Relaxed point defects in Al2GeO5 (P-1)

Each is one defect in a periodic cell, named by the atoms that it adds and removes. Nearby atoms may have rearranged, and its site needn't be the most stable one. Unless it was free, the lattice is the bulk crystal's, which may come from another functional.

One interstitial Ge atom (Al24Ge13O60, charge +4), loosely relaxed in r2SCAN:
97
Lattice="5.6185 -2.2644 -7.7053 7.0455 7.1237 -0.0016 4.2593 -4.8623 7.7021" pbc="T T T"
O 6.311 -2.413 -6.457
O 7.767 1.734 -5.795
O 10.565 1.804 -5.666
Al 9.194 0.498 -5.352
Al 6.386 0.656 -5.27
O 7.653 -0.683 -5.211
Ge 10.586 3.472 -5.108
O 5.023 -0.589 -4.849
Al 6.336 -2.082 -4.648
O 7.714 -3.207 -4.159
O 9.148 3.928 -4.207
O 12 3.883 -4.182
O 9.201 0.937 -3.538
O 6.329 1.013 -3.461
O 12.046 0.992 -3.451
Al 10.66 -0.179 -2.998
O 11.85 -1.704 -2.86
Al 4.963 -0.19 -2.933
O 6.272 -1.65 -2.803
Ge 7.806 1.338 -2.556
Al 10.543 -2.977 -2.482
O 3.661 -1.547 -2.469
Ge 13.504 1.362 -2.514
Al 7.75 -2.753 -2.388
O 9.294 -1.539 -2.448
Al 9.188 4.42 -2.43
Al 4.954 -2.936 -2.283
O 6.399 -4.058 -1.999
O 7.765 3.05 -1.979
O 10.548 3.092 -1.974
O 9.123 -3.943 -1.82
O 4.85 0.33 -1.177
O 10.524 0.366 -1.217
O 7.864 0.383 -1.056
O 2.222 0.422 -1.012
O 13.545 0.375 -1.037
Al 14.817 -1.122 -0.79
Al 3.489 -1.006 -0.682
Al 9.231 -0.837 -0.743
O 13.37 -2.239 -0.578
Ge 10.539 2.032 -0.568
O 6.32 4.732 -0.581
O 9.126 4.854 -0.643
O 4.923 -2.239 -0.474
Ge 4.903 1.986 -0.54
O 7.837 -2.279 -0.435
O 10.474 -2.272 -0.342
Ge 9.147 -3.644 -0.043
Ge 7.769 3.997 0.099
O 6.426 2.296 0.389
O 9.054 2.3 0.446
Ge 9.276 -6.379 0.455
O 10.435 -4.875 0.49
Ge 12.042 -2.023 0.536
O 11.95 2.221 0.45
O 7.953 -4.997 0.594
Ge 6.303 -1.986 0.55
Al 13.263 0.964 0.625
O 3.556 2.188 0.58
Al 2.189 0.949 0.739
Al 7.683 0.921 0.692
O 3.354 -0.459 1.044
O 9.046 -0.37 1.02
O 14.847 -0.39 1.02
O 12.115 -0.388 1.196
O 6.401 -0.345 1.198
O 6.398 -3.163 1.869
O 9.152 -3.076 1.884
O 7.804 3.978 1.882
O 10.535 4.009 2.014
Al 11.962 2.902 2.293
O 7.637 1.522 2.447
O 13.276 1.519 2.404
Al 9.175 2.711 2.397
Al 6.38 2.945 2.41
Al 7.691 -4.442 2.453
Ge 3.428 -1.425 2.513
Ge 9.107 -1.312 2.519
O 10.671 1.618 2.803
O 5.073 1.681 2.845
Al 6.28 0.185 2.977
Al 11.936 0.159 2.963
O 10.581 -1.083 3.427
O 4.895 -1.022 3.411
O 7.698 -0.983 3.494
O 4.967 -3.911 4.193
O 7.786 -3.943 4.183
O 9.244 3.164 4.18
Al 10.665 2.044 4.718
O 11.881 0.547 4.789
Ge 6.37 -3.525 5.178
O 9.252 0.631 5.158
Al 10.538 -0.706 5.302
Al 7.727 -0.563 5.323
O 6.333 -1.812 5.645
O 9.107 -1.827 5.732
O 10.503 2.434 6.518

One interstitial Ge atom (Al24Ge13O60, charge +2), loosely relaxed in r2SCAN:
97
Lattice="5.6185 -2.2644 -7.7053 7.0455 7.1237 -0.0016 4.2593 -4.8623 7.7021" pbc="T T T"
O 6.371 -2.59 -6.431
O 7.821 1.779 -5.829
O 10.527 1.757 -5.598
Al 9.161 0.454 -5.464
Al 6.391 0.738 -5.453
O 7.681 -0.676 -5.252
Ge 10.584 5.008 -5.09
O 5.197 -0.496 -4.857
Al 6.424 -2.019 -4.669
O 7.74 -3.181 -4.132
O 9.221 3.806 -4.074
O 11.953 3.663 -4.026
Ge 10.542 2.497 -3.948
O 6.394 1.053 -3.502
O 9.257 1.062 -3.532
O 11.858 1.089 -3.487
Al 10.614 -0.322 -2.999
Al 5.018 -0.13 -3.02
O 11.877 -1.675 -2.868
O 6.249 -1.641 -2.843
Ge 13.411 1.427 -2.595
O 9.288 -1.564 -2.476
Ge 7.773 1.414 -2.515
O 3.638 -1.574 -2.443
Al 10.586 -2.971 -2.283
Al 7.782 -2.768 -2.317
Al 9.081 4.477 -2.308
Al 4.985 -2.864 -2.211
O 6.394 -4.036 -1.975
O 10.531 3.025 -1.987
O 7.771 3.108 -2.015
O 9.133 -4.029 -1.891
O 10.477 0.324 -1.257
O 4.843 0.353 -1.264
O 13.409 0.426 -1.161
O 2.219 0.407 -1.082
O 7.887 0.405 -1.079
Al 9.226 -0.994 -0.679
Al 14.802 -0.964 -0.727
Al 3.55 -0.94 -0.682
O 7.771 -2.178 -0.553
O 13.401 -2.21 -0.622
Ge 4.87 1.993 -0.581
Ge 9.12 -5.146 -0.505
O 4.921 -2.207 -0.463
O 10.604 -2.231 -0.486
Ge 10.489 1.926 -0.51
O 6.326 4.934 -0.499
O 9.145 4.967 -0.544
O 6.314 2.2 0.398
O 11.927 2.271 0.41
O 10.574 -4.9 0.456
Ge 6.373 -1.968 0.496
Ge 12.062 -1.963 0.487
O 3.498 2.183 0.494
O 9.098 2.198 0.513
Ge 7.731 5.176 0.52
O 7.725 -4.94 0.574
Al 13.235 0.973 0.559
Al 7.688 0.946 0.658
Al 2.052 0.974 0.653
O 14.448 -0.404 0.902
O 3.372 -0.393 1.047
O 9.02 -0.388 1.029
O 6.401 -0.344 1.204
O 11.924 -0.329 1.184
O 6.352 -3.098 1.877
O 7.735 4.017 1.869
O 9.174 -3.011 2.012
O 10.51 4.086 2.01
Al 6.32 2.868 2.132
Al 7.788 -4.21 2.27
Al 9.118 2.785 2.294
Al 11.923 2.952 2.265
O 13.117 1.52 2.394
O 7.589 1.564 2.43
Ge 3.492 -1.345 2.544
Ge 9.128 -1.311 2.536
O 5.022 1.637 2.84
O 10.594 1.687 2.807
Al 11.804 0.214 2.937
Al 6.291 0.165 2.981
O 4.933 -1.012 3.488
O 10.567 -1.005 3.489
O 7.731 -0.919 3.519
O 7.77 -3.989 4.097
O 9.129 3.21 4.1
O 4.926 -3.868 4.17
Al 10.575 2.1 4.669
O 11.886 0.617 4.796
Ge 6.38 -3.53 5.101
O 9.298 0.717 5.199
Al 7.766 -0.504 5.329
Al 10.576 -0.637 5.403
O 6.4 -1.833 5.618
O 9.155 -1.76 5.743
O 10.46 2.635 6.443

One interstitial Ge atom (Al24Ge13O60, charge +5, atomic moments summing to 0.9 μB), loosely relaxed in r2SCAN:
97
Lattice="5.6185 -2.2644 -7.7053 7.0455 7.1237 -0.0016 4.2593 -4.8623 7.7021" pbc="T T T"
O 6.313 -2.423 -6.45
O 7.768 1.734 -5.796
O 10.57 1.804 -5.679
Al 9.192 0.498 -5.349
Al 6.387 0.658 -5.269
O 7.652 -0.681 -5.207
Ge 10.584 3.468 -5.106
O 5.02 -0.591 -4.855
Al 6.339 -2.087 -4.643
O 7.711 -3.213 -4.155
O 9.141 3.926 -4.214
O 11.994 3.882 -4.176
O 9.203 0.946 -3.537
O 6.324 1.025 -3.458
O 12.041 1.001 -3.445
Al 10.656 -0.183 -2.999
O 11.849 -1.703 -2.862
Al 4.966 -0.192 -2.94
O 6.268 -1.645 -2.803
Ge 7.805 1.334 -2.556
Al 10.541 -2.981 -2.481
O 3.656 -1.541 -2.469
Ge 13.501 1.382 -2.521
Al 9.193 4.429 -2.45
Al 7.75 -2.748 -2.388
O 9.292 -1.54 -2.45
Al 4.951 -2.929 -2.281
O 6.394 -4.049 -1.992
O 7.761 3.056 -1.966
O 10.535 3.108 -1.959
O 9.119 -3.951 -1.819
O 4.852 0.331 -1.178
O 10.528 0.361 -1.218
O 7.864 0.388 -1.054
O 2.221 0.414 -1.012
O 13.561 0.394 -1.04
Al 14.76 -1.096 -0.8
Al 3.495 -0.999 -0.679
Al 9.229 -0.841 -0.745
O 9.098 4.866 -0.655
O 13.364 -2.241 -0.58
Ge 10.55 2.022 -0.573
O 6.343 4.741 -0.585
O 4.917 -2.233 -0.471
Ge 4.898 1.971 -0.523
O 7.838 -2.28 -0.436
O 10.473 -2.278 -0.349
Ge 9.147 -3.648 -0.043
Ge 7.816 3.896 0.092
O 11.952 2.229 0.448
O 6.439 2.322 0.375
O 9.059 2.299 0.44
Ge 9.27 -6.378 0.5
O 10.432 -4.883 0.487
Ge 6.304 -1.985 0.548
Ge 12.034 -2.024 0.538
O 7.947 -5.004 0.59
Al 13.264 0.976 0.628
O 3.552 2.186 0.581
Al 2.182 0.943 0.747
Al 7.687 0.908 0.698
O 3.35 -0.462 1.045
O 9.049 -0.369 1.017
O 14.845 -0.397 1.017
O 12.117 -0.383 1.182
O 6.395 -0.338 1.192
O 6.398 -3.159 1.869
O 9.15 -3.079 1.882
O 7.806 3.973 1.874
O 10.53 4.008 2.017
Al 11.962 2.909 2.293
O 7.637 1.524 2.445
O 13.275 1.523 2.407
Al 9.176 2.709 2.408
Al 6.382 2.952 2.425
Al 7.689 -4.433 2.456
Ge 3.426 -1.425 2.518
Ge 9.102 -1.318 2.509
O 10.669 1.617 2.801
O 5.075 1.685 2.843
Al 11.939 0.162 2.944
Al 6.274 0.183 2.975
O 10.584 -1.085 3.409
O 4.896 -1.024 3.412
O 7.703 -0.984 3.496
O 4.965 -3.912 4.199
O 7.794 -3.933 4.189
O 9.249 3.162 4.194
Al 10.67 2.039 4.703
O 11.879 0.546 4.785
Ge 6.371 -3.524 5.178
Al 10.549 -0.709 5.25
O 9.257 0.628 5.161
Al 7.713 -0.553 5.317
O 6.339 -1.813 5.646
O 9.133 -1.79 5.779
O 10.531 2.367 6.548

One interstitial Ge atom (Al24Ge13O60, charge +3, atomic moments summing to 0.9 μB), loosely relaxed in r2SCAN:
97
Lattice="5.6185 -2.2644 -7.7053 7.0455 7.1237 -0.0016 4.2593 -4.8623 7.7021" pbc="T T T"
O 6.388 -2.602 -6.436
O 7.798 1.765 -5.819
O 10.518 1.756 -5.601
Al 9.148 0.447 -5.464
Al 6.359 0.708 -5.469
O 7.646 -0.684 -5.249
Ge 10.571 5.012 -5.002
O 5.075 -0.614 -4.882
Al 6.459 -2.046 -4.679
O 7.751 -3.197 -4.132
O 11.847 3.79 -4.148
O 9.266 3.86 -4.109
Ge 10.529 2.469 -3.947
O 6.362 0.997 -3.538
O 9.241 1.064 -3.541
O 11.861 1.117 -3.486
Al 10.613 -0.326 -2.998
Al 4.984 -0.14 -3.017
O 11.885 -1.664 -2.859
O 6.239 -1.649 -2.864
Ge 13.424 1.395 -2.58
O 3.628 -1.567 -2.471
O 9.288 -1.563 -2.476
Ge 7.739 1.384 -2.537
Al 10.588 -2.969 -2.282
Al 7.782 -2.774 -2.321
Al 9.067 4.473 -2.301
Al 4.978 -2.85 -2.217
O 7.772 3.088 -2.069
O 6.357 -4.041 -2.047
O 10.541 3.031 -2.016
O 9.129 -4.028 -1.894
O 4.837 0.349 -1.265
O 10.481 0.333 -1.261
O 2.219 0.404 -1.087
O 7.876 0.401 -1.088
O 13.449 0.421 -1.126
Al 9.221 -0.994 -0.682
Al 14.844 -0.959 -0.684
Al 3.542 -0.935 -0.681
O 7.758 -2.181 -0.562
O 13.427 -2.179 -0.578
Ge 4.863 1.989 -0.575
Ge 9.113 -5.139 -0.507
O 4.908 -2.207 -0.478
O 10.605 -2.226 -0.481
Ge 10.501 1.931 -0.509
O 6.343 4.924 -0.49
O 9.157 4.954 -0.548
O 6.315 2.201 0.391
O 11.937 2.26 0.431
O 10.558 -4.909 0.47
Ge 6.359 -1.951 0.481
Ge 12.056 -1.973 0.5
O 3.488 2.178 0.499
O 9.105 2.201 0.507
Ge 7.749 5.162 0.525
O 7.712 -4.899 0.558
Al 2.046 0.966 0.645
Al 13.268 0.989 0.574
Al 7.69 0.947 0.653
O 3.377 -0.393 1.049
O 9.024 -0.394 1.028
O 14.587 -0.325 0.991
O 6.401 -0.338 1.203
O 11.998 -0.332 1.199
O 6.325 -3.075 1.871
O 7.736 4.017 1.883
O 9.165 -3.027 2.018
O 10.507 4.083 2.012
Al 6.318 2.864 2.119
Al 7.748 -4.161 2.254
Al 9.12 2.781 2.296
Al 11.922 2.964 2.277
O 13.2 1.512 2.417
O 7.593 1.565 2.427
Ge 3.506 -1.348 2.544
Ge 9.121 -1.317 2.538
O 5.022 1.641 2.845
O 10.623 1.684 2.803
Al 11.788 0.211 2.936
Al 6.301 0.165 2.986
O 4.941 -1.01 3.494
O 10.564 -1.013 3.483
O 7.736 -0.917 3.531
O 7.767 -3.974 4.089
O 9.137 3.188 4.108
O 4.936 -3.872 4.171
Al 10.587 2.096 4.682
O 11.887 0.609 4.792
Ge 6.384 -3.514 5.107
O 9.308 0.719 5.222
Al 10.571 -0.644 5.405
Al 7.775 -0.484 5.352
O 6.404 -1.82 5.638
O 9.152 -1.761 5.752
O 10.477 2.635 6.456

O in place of one Al atom (Al23Ge12O61, charge +1, atomic moments summing to 1.8 μB), loosely relaxed in r2SCAN:
96
Lattice="5.6185 -2.2644 -7.7053 7.0455 7.1237 -0.0016 4.2593 -4.8623 7.7021" pbc="T T T"
O 6.399 -2.632 -6.473
O 7.939 1.86 -5.789
O 10.602 1.827 -5.67
Al 9.209 0.637 -5.393
O 6.312 0.208 -5.291
O 7.447 -0.714 -5.203
Ge 10.486 3.518 -5.169
O 5.165 -0.626 -4.924
Al 6.289 -2.264 -4.674
O 11.917 3.871 -4.205
O 9.127 3.962 -4.153
O 7.762 -3.169 -4.149
O 9.138 0.896 -3.566
O 11.983 1.002 -3.496
O 6.236 1.074 -3.249
Al 10.609 -0.195 -3.01
O 6.236 -1.676 -2.859
Al 4.995 -0.177 -2.905
O 11.868 -1.656 -2.838
Ge 13.433 1.347 -2.565
O 3.674 -1.553 -2.47
O 9.288 -1.558 -2.458
Ge 7.792 1.366 -2.527
Al 4.931 -2.937 -2.266
Al 10.581 -2.936 -2.289
Al 7.767 -2.753 -2.318
Al 9.153 4.376 -2.338
O 6.372 -4.063 -2.065
O 7.795 3.076 -2.037
O 9.118 -4.014 -1.923
O 10.536 3.105 -1.899
O 4.834 0.342 -1.151
O 10.501 0.356 -1.24
O 2.276 0.376 -1.105
O 13.531 0.428 -1.052
O 7.914 0.418 -1.029
Al 3.565 -0.978 -0.675
Al 9.223 -0.954 -0.678
Al 14.846 -0.969 -0.709
Ge 9.138 -5.155 -0.556
O 7.769 -2.169 -0.552
O 13.408 -2.165 -0.582
O 9.183 4.941 -0.561
O 4.942 -2.213 -0.468
O 10.584 -2.218 -0.471
Ge 4.889 1.993 -0.477
Ge 10.538 1.981 -0.513
O 6.344 4.902 -0.476
O 10.689 -4.954 0.195
Ge 12.027 -1.977 0.506
Ge 6.378 -1.946 0.506
O 6.339 2.232 0.48
O 11.982 2.225 0.457
Ge 7.783 5.12 0.493
O 7.785 -4.944 0.56
Al 2.043 0.944 0.598
O 3.489 2.158 0.614
O 9.154 2.193 0.559
Al 7.717 0.974 0.696
Al 13.357 0.972 0.682
O 14.68 -0.404 1.037
O 3.358 -0.403 1.067
O 9.056 -0.385 1.057
O 6.428 -0.328 1.235
O 12.061 -0.327 1.215
O 6.316 -3.072 1.881
O 7.803 4.038 1.905
O 8.985 -2.979 1.986
O 10.547 4.062 2.034
Al 7.712 -4.235 2.265
Al 9.172 2.753 2.336
Al 6.374 2.929 2.306
Al 11.97 2.917 2.275
O 13.293 1.582 2.444
O 7.64 1.568 2.468
Ge 3.52 -1.371 2.555
Ge 9.131 -1.331 2.568
O 5.03 1.689 2.838
O 10.683 1.656 2.83
Al 6.313 0.205 3.015
Al 11.941 0.191 2.993
O 4.946 -0.988 3.491
O 10.583 -1.001 3.5
O 7.749 -0.884 3.563
O 7.817 -4.003 4.107
O 9.2 3.18 4.142
O 4.966 -3.871 4.192
Al 10.634 2.059 4.689
O 11.904 0.6 4.853
Ge 6.422 -3.518 5.109
O 9.316 0.694 5.226
Al 10.595 -0.677 5.412
Al 7.775 -0.483 5.365
O 6.407 -1.816 5.621
O 9.143 -1.763 5.834
O 10.498 2.596 6.45

O in place of one Al atom (Al23Ge12O61, charge -1), loosely relaxed in r2SCAN:
96
Lattice="5.6185 -2.2644 -7.7053 7.0455 7.1237 -0.0016 4.2593 -4.8623 7.7021" pbc="T T T"
O 6.373 -2.614 -6.489
O 7.937 1.865 -5.772
O 10.591 1.815 -5.668
Al 9.15 0.612 -5.402
O 7.466 -0.711 -5.267
O 6.305 0.268 -5.322
Ge 10.486 3.507 -5.163
O 5.139 -0.597 -4.863
Al 6.28 -2.181 -4.693
O 7.742 -3.154 -4.16
O 11.928 3.884 -4.215
O 9.14 3.971 -4.144
O 9.134 0.888 -3.561
O 11.978 0.999 -3.505
O 6.191 1.163 -3.079
Al 10.595 -0.198 -3.016
O 6.245 -1.668 -2.852
O 11.867 -1.656 -2.85
Al 5.016 -0.136 -2.913
Ge 13.421 1.349 -2.565
O 3.676 -1.568 -2.456
O 9.292 -1.555 -2.459
Ge 7.782 1.371 -2.519
Al 4.935 -2.924 -2.274
Al 10.578 -2.94 -2.272
Al 7.762 -2.74 -2.329
Al 9.16 4.377 -2.333
O 6.365 -4.062 -2.071
O 7.821 3.091 -2.022
O 9.09 -4.008 -1.947
O 10.549 3.101 -1.894
O 10.525 0.355 -1.242
O 2.284 0.333 -1.107
O 4.827 0.307 -1.121
O 13.509 0.43 -1.056
O 7.961 0.422 -1.014
Al 3.57 -0.986 -0.667
Al 9.236 -0.959 -0.665
Al 14.832 -0.973 -0.709
Ge 9.144 -5.15 -0.565
O 7.763 -2.161 -0.568
O 13.39 -2.151 -0.59
O 4.95 -2.228 -0.453
O 10.592 -2.211 -0.484
Ge 4.905 1.968 -0.493
Ge 10.546 1.975 -0.511
O 6.344 4.905 -0.478
O 9.185 4.929 -0.548
O 10.74 -4.972 -0.007
Ge 6.395 -1.966 0.518
Ge 12.019 -2.003 0.532
O 6.356 2.214 0.47
O 11.984 2.226 0.465
Ge 7.779 5.136 0.495
O 7.786 -4.965 0.563
Al 2.023 0.976 0.579
O 3.509 2.149 0.59
O 9.165 2.2 0.564
Al 7.743 0.958 0.702
Al 13.356 0.966 0.688
O 14.677 -0.418 1.039
O 3.345 -0.415 1.07
O 9.071 -0.388 1.067
O 6.437 -0.34 1.239
O 12.063 -0.331 1.217
O 6.326 -3.087 1.895
O 7.796 4.037 1.898
O 8.983 -2.993 1.954
O 10.549 4.063 2.05
Al 7.77 -4.25 2.29
Al 9.173 2.757 2.334
Al 6.359 2.921 2.29
Al 11.982 2.914 2.292
O 7.638 1.574 2.465
O 13.29 1.573 2.45
Ge 3.507 -1.362 2.558
Ge 9.144 -1.388 2.558
O 5.03 1.679 2.833
O 10.684 1.663 2.836
Al 6.32 0.193 3.015
Al 11.939 0.174 2.993
O 4.939 -0.987 3.49
O 10.58 -0.993 3.506
O 7.77 -0.87 3.553
O 7.794 -4 4.138
O 9.186 3.177 4.14
O 4.952 -3.872 4.211
Al 10.627 2.052 4.694
O 11.903 0.603 4.857
Ge 6.408 -3.527 5.137
O 9.314 0.692 5.227
Al 10.6 -0.693 5.401
Al 7.776 -0.491 5.361
O 6.419 -1.805 5.575
O 9.133 -1.735 5.863
O 10.457 2.591 6.441

O in place of one Al atom (Al23Ge12O61, charge -3), loosely relaxed in r2SCAN:
96
Lattice="5.6185 -2.2644 -7.7053 7.0455 7.1237 -0.0016 4.2593 -4.8623 7.7021" pbc="T T T"
O 6.371 -2.612 -6.484
O 8.277 1.979 -5.666
O 10.608 1.785 -5.637
O 7.708 -0.828 -5.256
Al 9.076 0.348 -5.319
Ge 10.524 3.481 -5.123
O 4.895 -0.694 -4.792
Al 6.271 -1.898 -4.737
O 7.689 -3.224 -4.156
O 11.976 3.844 -4.199
O 9.156 3.978 -4.12
O 9.174 0.867 -3.521
O 11.988 0.962 -3.492
O 6.249 1.094 -3.255
Al 10.613 -0.226 -3.012
Al 5.001 -0.148 -3.046
O 11.878 -1.683 -2.874
O 6.249 -1.66 -2.841
O 9.268 -1.568 -2.51
Ge 7.773 1.338 -2.545
Ge 13.415 1.345 -2.546
Al 7.737 -2.759 -2.371
O 3.632 -1.591 -2.427
Al 10.556 -2.955 -2.316
Al 4.939 -2.915 -2.317
Al 9.163 4.366 -2.314
O 6.35 -4.078 -2.037
O 7.807 3.061 -2.026
O 9.087 -4.036 -1.93
O 10.548 3.086 -1.893
O 4.837 0.309 -1.197
O 10.515 0.336 -1.244
O 2.266 0.356 -1.052
O 7.943 0.409 -1.023
O 13.484 0.402 -1.045
Al 3.586 -0.989 -0.68
Al 9.206 -0.985 -0.7
Al 14.806 -0.996 -0.675
O 7.754 -2.177 -0.602
O 10.587 -2.193 -0.621
O 13.342 -2.179 -0.575
Ge 9.14 -5.158 -0.519
O 4.972 -2.237 -0.47
Ge 4.906 1.941 -0.506
Ge 10.537 1.959 -0.518
O 6.337 4.891 -0.453
O 9.168 4.915 -0.53
O 10.671 -4.966 0.186
O 7.732 -4.994 0.548
Ge 6.415 -2.043 0.538
Ge 11.926 -1.989 0.518
O 6.356 2.17 0.468
O 11.961 2.2 0.47
Ge 7.775 5.147 0.528
O 3.524 2.165 0.558
O 9.16 2.178 0.562
Al 7.756 0.918 0.706
Al 13.336 0.943 0.706
Al 2.031 0.997 0.684
O 3.402 -0.461 1.042
O 14.641 -0.458 1.06
O 9.111 -0.412 1.051
O 6.477 -0.394 1.241
O 12.039 -0.333 1.224
O 10.986 -2.868 1.846
O 6.263 -3.134 1.908
O 8.735 -2.947 1.852
O 7.79 4 1.893
O 10.521 4.048 2.072
Al 7.862 -4.412 2.342
Al 9.163 2.751 2.341
Al 6.347 2.897 2.286
Al 11.962 2.902 2.307
Ge 9.203 -1.448 2.541
O 7.647 1.55 2.461
O 13.236 1.536 2.47
Ge 3.463 -1.355 2.562
O 5.063 1.629 2.838
O 10.662 1.656 2.858
Al 6.351 0.145 3.01
Al 11.954 0.173 3.017
O 4.929 -1.013 3.48
O 7.817 -0.883 3.558
O 10.562 -0.944 3.562
O 7.769 -3.951 4.168
O 4.931 -3.888 4.243
O 9.17 3.153 4.158
Al 10.611 2.045 4.719
O 11.898 0.602 4.891
Ge 6.391 -3.543 5.167
O 9.3 0.689 5.267
Al 10.599 -0.686 5.426
Al 7.769 -0.514 5.365
O 6.391 -1.818 5.6
O 9.148 -1.752 5.854
O 10.443 2.583 6.467

O in place of one Al atom (Al23Ge12O61, charge -5), loosely relaxed in r2SCAN:
96
Lattice="5.6185 -2.2644 -7.7053 7.0455 7.1237 -0.0016 4.2593 -4.8623 7.7021" pbc="T T T"
O 12.413 4.285 -6.253
O 7.758 1.786 -5.808
O 10.59 1.873 -5.672
Al 6.325 0.6 -5.477
Al 9.074 0.406 -5.434
Ge 10.778 3.627 -5.276
O 7.588 -0.634 -5.061
Al 6.485 -2.128 -4.868
O 4.956 -0.554 -4.877
O 9.264 4.032 -4.243
O 7.807 -3.191 -4.008
O 12.02 3.796 -4.035
O 9.192 0.928 -3.588
O 11.992 0.996 -3.514
O 6.295 1.061 -3.495
Al 4.96 -0.209 -3.049
Al 10.612 -0.169 -3.023
O 6.252 -1.618 -2.853
O 11.881 -1.647 -2.847
Ge 7.783 1.347 -2.618
Ge 13.426 1.397 -2.584
O 3.646 -1.524 -2.495
O 9.294 -1.521 -2.43
Al 9.207 4.401 -2.405
Al 4.951 -2.898 -2.321
Al 10.553 -2.932 -2.314
Al 7.714 -2.703 -2.271
O 7.806 3.065 -2.139
O 6.385 -4.065 -1.993
O 10.526 3.087 -1.954
O 9.114 -3.978 -1.828
O 4.883 0.361 -1.279
O 10.502 0.38 -1.252
O 2.239 0.349 -1.101
O 13.464 0.429 -1.104
O 7.929 0.479 -1.063
Al 9.195 -0.955 -0.672
Al 14.859 -0.965 -0.704
O 4.931 -2.361 -0.627
O 13.39 -2.179 -0.608
Al 3.489 -0.911 -0.63
Ge 10.526 2.021 -0.553
O 9.15 4.909 -0.626
Ge 9.146 -5.135 -0.458
O 10.603 -2.178 -0.487
O 7.661 -2.064 -0.512
Ge 4.904 1.971 -0.505
O 6.413 4.939 -0.524
O 6.386 2.208 0.44
O 7.689 -4.952 0.547
O 10.507 -4.813 0.503
Ge 12.041 -1.965 0.517
Ge 6.126 -1.809 0.535
O 11.941 2.23 0.457
Al 13.283 0.985 0.643
O 9.171 2.216 0.551
O 3.597 2.26 0.55
Ge 7.839 5.329 0.583
Al 7.777 1.016 0.695
O 14.363 -0.456 0.95
O 4.42 -0.795 0.986
O 9.173 -0.349 1.043
O 11.933 -0.314 1.205
O 6.719 -0.315 1.318
O 2.067 -0.704 1.351
O 6.317 -3.046 1.857
O 7.799 4.019 1.859
O 9.135 -3.013 2.031
O 10.53 4.061 2.089
Al 6.347 2.973 2.244
Al 7.738 -4.306 2.299
Al 9.163 2.824 2.329
Al 11.962 2.971 2.303
Ge 3.448 -1.275 2.432
O 13.23 1.605 2.43
Ge 9.148 -1.315 2.535
O 7.668 1.619 2.475
O 5.067 1.68 2.829
O 10.674 1.68 2.844
Al 6.302 0.206 3.014
Al 11.996 0.188 2.982
O 10.589 -0.971 3.491
O 4.899 -0.948 3.519
O 7.786 -0.878 3.571
O 7.77 -3.896 4.109
O 4.952 -3.847 4.219
O 9.193 3.19 4.151
Al 10.637 2.088 4.686
O 11.916 0.613 4.816
Ge 6.411 -3.544 5.192
O 9.322 0.716 5.227
Al 10.633 -0.646 5.432
Al 7.777 -0.52 5.371
O 6.386 -1.795 5.616
O 9.185 -1.743 5.803
O 10.466 2.643 6.453

O in place of one Al atom (Al23Ge12O61, charge -2, atomic moments summing to 0.9 μB), loosely relaxed in r2SCAN:
96
Lattice="5.6185 -2.2644 -7.7053 7.0455 7.1237 -0.0016 4.2593 -4.8623 7.7021" pbc="T T T"
O 6.38 -2.553 -6.429
O 8.011 1.937 -5.786
O 10.665 1.857 -5.714
Al 9.263 0.723 -5.489
O 8.088 -0.663 -5.426
Ge 10.457 3.532 -5.151
O 4.798 -0.774 -4.766
Al 6.019 -2.099 -4.655
O 7.312 -0.75 -4.365
O 7.656 -3.173 -4.152
O 11.889 3.753 -4.157
O 9.1 3.98 -4.147
O 9.201 0.974 -3.59
O 11.999 0.995 -3.507
O 6.214 1.086 -3.267
Al 4.949 -0.176 -3.028
Al 10.594 -0.174 -3.045
O 11.849 -1.645 -2.87
O 6.125 -1.73 -2.743
Ge 7.769 1.362 -2.604
Ge 13.426 1.356 -2.556
O 9.266 -1.541 -2.482
O 3.589 -1.596 -2.42
Al 10.547 -2.91 -2.298
Al 7.701 -2.752 -2.331
Al 9.121 4.385 -2.326
Al 4.877 -2.95 -2.219
O 7.773 3.083 -2.067
O 6.338 -4.08 -2.016
O 9.094 -4.001 -1.912
O 10.495 3.087 -1.877
O 10.519 0.342 -1.256
O 4.817 0.309 -1.207
O 2.235 0.379 -1.107
O 7.948 0.444 -1.066
O 13.508 0.427 -1.052
Al 3.552 -0.98 -0.687
Al 9.208 -0.96 -0.693
Al 14.822 -0.954 -0.715
O 7.742 -2.153 -0.576
O 13.379 -2.134 -0.623
Ge 4.947 1.965 -0.578
Ge 9.16 -5.126 -0.508
O 10.58 -2.201 -0.502
Ge 10.533 1.955 -0.511
O 6.333 4.94 -0.472
O 9.133 4.955 -0.538
O 4.909 -2.236 -0.412
O 10.671 -4.929 0.271
O 6.376 2.217 0.424
O 11.969 2.243 0.449
O 7.751 -4.955 0.546
Ge 6.38 -1.987 0.531
Ge 12.009 -1.979 0.508
O 3.558 2.233 0.454
Ge 7.755 5.199 0.524
Al 2.055 1.019 0.563
O 9.158 2.198 0.555
Al 7.74 0.96 0.673
Al 13.339 0.989 0.692
O 3.351 -0.416 1.03
O 9.047 -0.389 1.04
O 14.645 -0.416 1.036
O 6.427 -0.336 1.219
O 12.026 -0.302 1.181
O 6.346 -3.1 1.902
O 9.006 -3.01 1.939
O 7.81 4.052 1.888
O 10.54 4.087 2.054
Al 7.894 -4.359 2.321
Al 9.182 2.772 2.322
Al 6.403 2.937 2.282
Al 11.99 2.938 2.289
O 7.659 1.582 2.444
Ge 9.117 -1.411 2.533
O 13.231 1.563 2.451
Ge 3.435 -1.327 2.558
O 5.089 1.718 2.797
O 10.663 1.689 2.828
Al 6.303 0.213 2.989
Al 11.919 0.204 2.966
O 10.55 -0.957 3.47
O 4.891 -0.95 3.469
O 7.747 -0.858 3.537
O 9.185 3.195 4.14
O 7.773 -3.924 4.151
O 4.932 -3.846 4.205
Al 10.622 2.081 4.692
O 11.878 0.621 4.848
Ge 6.39 -3.493 5.12
O 9.306 0.724 5.217
Al 7.76 -0.475 5.341
Al 10.587 -0.659 5.362
O 6.373 -1.781 5.601
O 9.153 -1.725 5.785
O 10.474 2.624 6.452
